Relaxed surfaces of SrZr4CN4 (R-3m)

Miller indices refer to the conventional cell with roughly a = 3.3 Å, c = 41.9 Å. A slab's termination, or an adsorbate's site, needn't be the most stable one. Unless it was free, the lattice is the bulk crystal's, which may come from another functional.

A (0001) slab (2 C, 8 N, 2 Sr and 8 Zr atoms), relaxed in RPBE:
20
Lattice="3.3323 0 0 0 5.7718 0 0 0 29.4528" pbc="T T F"
Sr 0 0.146 7.838
N 1.666 4.881 9.492
N 0 1.866 9.651
Zr 0 3.804 10.555
Zr 1.666 0.981 10.719
N 1.666 2.908 11.983
N 0 5.746 12.03
Zr 0 1.933 13.427
Zr 1.666 4.805 13.397
C 1.666 0.962 14.726
C 0 3.848 14.726
Zr 0 5.762 16.026
Zr 1.666 2.891 16.055
N 0 1.95 17.423
N 1.666 4.787 17.47
Zr 1.666 0.943 18.734
Zr 0 3.892 18.898
N 0 0.058 19.802
N 1.666 2.815 19.961
Sr 0 1.778 21.615

A (0001) slab with N added as an adsorbate (4 C, 17 N, 4 Sr and 16 Zr atoms), relaxed in RPBE with the first 30 atoms held:
41
Lattice="3.3323 5.7718 0 -3.3323 5.7718 0 0 0 29.4528" pbc="T T F"
Sr 0 0.146 6.588
Sr 0 5.918 6.588
N -1.666 4.881 8.242
N 1.666 4.881 8.242
N 0 1.866 8.401
N 0 7.638 8.401
Zr 0 3.804 9.305
Zr 0 9.576 9.305
Zr -1.666 6.753 9.469
Zr 1.666 6.753 9.469
N -1.666 2.908 10.733
N 1.666 2.908 10.733
N 0 5.746 10.78
N 0 11.518 10.78
Zr -1.666 4.805 12.147
Zr 1.666 4.805 12.147
Zr 0 1.933 12.177
Zr 0 7.705 12.177
C 0 3.848 13.476
C -1.666 6.734 13.476
C 1.666 6.734 13.476
C 0 9.62 13.476
Zr -1.666 2.891 14.805
Zr 1.666 2.891 14.805
Zr 0 5.762 14.776
Zr 0 11.534 14.776
N 0 1.95 16.173
N -1.666 4.787 16.22
N 1.666 4.787 16.22
N 0 7.722 16.173
Zr -1.716 6.718 17.58
Zr 1.589 6.717 17.598
Zr 0.004 9.659 17.589
N -1.602 8.632 18.491
N 3.293 5.804 18.586
N 1.487 8.531 18.834
N -0.04 5.988 18.866
Zr -0.016 3.822 19.19
Sr -0.583 8.013 20.51
Sr 2.597 6.725 20.731
N 0.415 3.074 21.009

A (0001) slab with N added as an adsorbate (4 C, 17 N, 4 Sr and 16 Zr atoms), relaxed in RPBE with the first 30 atoms held:
41
Lattice="3.3323 5.7718 0 -3.3323 5.7718 0 0 0 29.4528" pbc="T T F"
Sr 0 0.146 6.588
Sr 0 5.918 6.588
N -1.666 4.881 8.242
N 1.666 4.881 8.242
N 0 1.866 8.401
N 0 7.638 8.401
Zr 0 3.804 9.305
Zr 0 9.576 9.305
Zr -1.666 6.753 9.469
Zr 1.666 6.753 9.469
N -1.666 2.908 10.733
N 1.666 2.908 10.733
N 0 5.746 10.78
N 0 11.518 10.78
Zr -1.666 4.805 12.147
Zr 1.666 4.805 12.147
Zr 0 1.933 12.177
Zr 0 7.705 12.177
C 0 3.848 13.476
C -1.666 6.734 13.476
C 1.666 6.734 13.476
C 0 9.62 13.476
Zr -1.666 2.891 14.805
Zr 1.666 2.891 14.805
Zr 0 5.762 14.776
Zr 0 11.534 14.776
N 0 1.95 16.173
N -1.666 4.787 16.22
N 1.666 4.787 16.22
N 0 7.722 16.173
Zr 0 3.851 17.543
Zr 0 9.712 17.477
Zr -1.605 6.75 17.694
Zr 1.605 6.75 17.694
N 0 0.097 18.629
N -1.646 2.965 18.65
N 1.646 2.965 18.65
N 0 5.504 18.685
N 0 6.586 19.441
Sr 0 1.85 20.384
Sr 0 8.704 20.462

A (0001) slab with N added as an adsorbate (4 C, 17 N, 4 Sr and 16 Zr atoms), relaxed in RPBE with the first 30 atoms held:
41
Lattice="3.3323 5.7718 0 -3.3323 5.7718 0 0 0 29.4528" pbc="T T F"
Sr 0 0.146 6.588
Sr 0 5.918 6.588
N -1.666 4.881 8.242
N 1.666 4.881 8.242
N 0 1.866 8.401
N 0 7.638 8.401
Zr 0 3.804 9.305
Zr 0 9.576 9.305
Zr -1.666 6.753 9.469
Zr 1.666 6.753 9.469
N -1.666 2.908 10.733
N 1.666 2.908 10.733
N 0 5.746 10.78
N 0 11.518 10.78
Zr -1.666 4.805 12.147
Zr 1.666 4.805 12.147
Zr 0 1.933 12.177
Zr 0 7.705 12.177
C 0 3.848 13.476
C -1.666 6.734 13.476
C 1.666 6.734 13.476
C 0 9.62 13.476
Zr -1.666 2.891 14.805
Zr 1.666 2.891 14.805
Zr 0 5.762 14.776
Zr 0 11.534 14.776
N 0 1.95 16.173
N -1.666 4.787 16.22
N 1.666 4.787 16.22
N 0 7.722 16.173
Zr 0.039 3.839 17.533
Zr 1.64 6.752 17.489
Zr -1.642 6.695 17.659
Zr 0.022 9.599 17.893
N 0.095 5.74 18.494
N -1.557 2.844 18.614
N 3.111 5.913 18.631
N -1.693 8.593 18.666
N -2.563 5.513 19.492
Sr -0.187 1.856 20.408
Sr -0.589 5.418 20.697

A (0001) slab (4 C, 16 N, 4 Sr and 16 Zr atoms), relaxed in RPBE with the first 30 atoms held:
40
Lattice="3.3323 5.7718 0 -3.3323 5.7718 0 0 0 29.4528" pbc="T T F"
Sr 0 0.146 6.588
Sr 0 5.918 6.588
N -1.666 4.881 8.242
N 1.666 4.881 8.242
N 0 1.866 8.401
N 0 7.638 8.401
Zr 0 3.804 9.305
Zr 0 9.576 9.305
Zr -1.666 6.753 9.469
Zr 1.666 6.753 9.469
N -1.666 2.908 10.733
N 1.666 2.908 10.733
N 0 5.746 10.78
N 0 11.518 10.78
Zr -1.666 4.805 12.147
Zr 1.666 4.805 12.147
Zr 0 1.933 12.177
Zr 0 7.705 12.177
C 0 3.848 13.476
C -1.666 6.734 13.476
C 1.666 6.734 13.476
C 0 9.62 13.476
Zr -1.666 2.891 14.805
Zr 1.666 2.891 14.805
Zr 0 5.762 14.776
Zr 0 11.534 14.776
N 0 1.95 16.173
N -1.666 4.787 16.22
N 1.666 4.787 16.22
N 0 7.722 16.173
Zr 0 9.622 17.405
Zr 0 3.878 17.637
Zr -1.64 6.719 17.628
Zr 1.64 6.719 17.628
N 0 5.782 18.504
N 0 0.01 18.69
N -1.659 2.874 18.702
N 1.659 2.874 18.702
Sr 0 1.914 20.439
Sr 0 9.606 20.479

A (0001) slab (4 C, 16 N, 4 Sr and 16 Zr atoms), relaxed in RPBE with the first 30 atoms held:
40
Lattice="3.3323 5.7718 0 -3.3323 5.7718 0 0 0 29.4528" pbc="T T F"
Sr 0 0.146 6.588
Sr 0 5.918 6.588
N -1.666 4.881 8.242
N 1.666 4.881 8.242
N 0 1.866 8.401
N 0 7.638 8.401
Zr 0 3.804 9.305
Zr 0 9.576 9.305
Zr -1.666 6.753 9.469
Zr 1.666 6.753 9.469
N -1.666 2.908 10.733
N 1.666 2.908 10.733
N 0 5.746 10.78
N 0 11.518 10.78
Zr -1.666 4.805 12.147
Zr 1.666 4.805 12.147
Zr 0 1.933 12.177
Zr 0 7.705 12.177
C 0 3.848 13.476
C -1.666 6.734 13.476
C 1.666 6.734 13.476
C 0 9.62 13.476
Zr -1.666 2.891 14.805
Zr 1.666 2.891 14.805
Zr 0 5.762 14.776
Zr 0 11.534 14.776
N 0 1.95 16.173
N -1.666 4.787 16.22
N 1.666 4.787 16.22
N 0 7.722 16.173
Zr -1.673 6.729 17.558
Zr 1.674 6.729 17.556
Zr 0 9.632 17.562
Zr -0.001 3.848 17.794
N 0 0.011 18.541
N 0 5.843 18.612
N -1.612 8.618 18.626
N 1.613 8.619 18.625
Sr 0 7.709 20.396
Sr -0.013 0.04 20.91
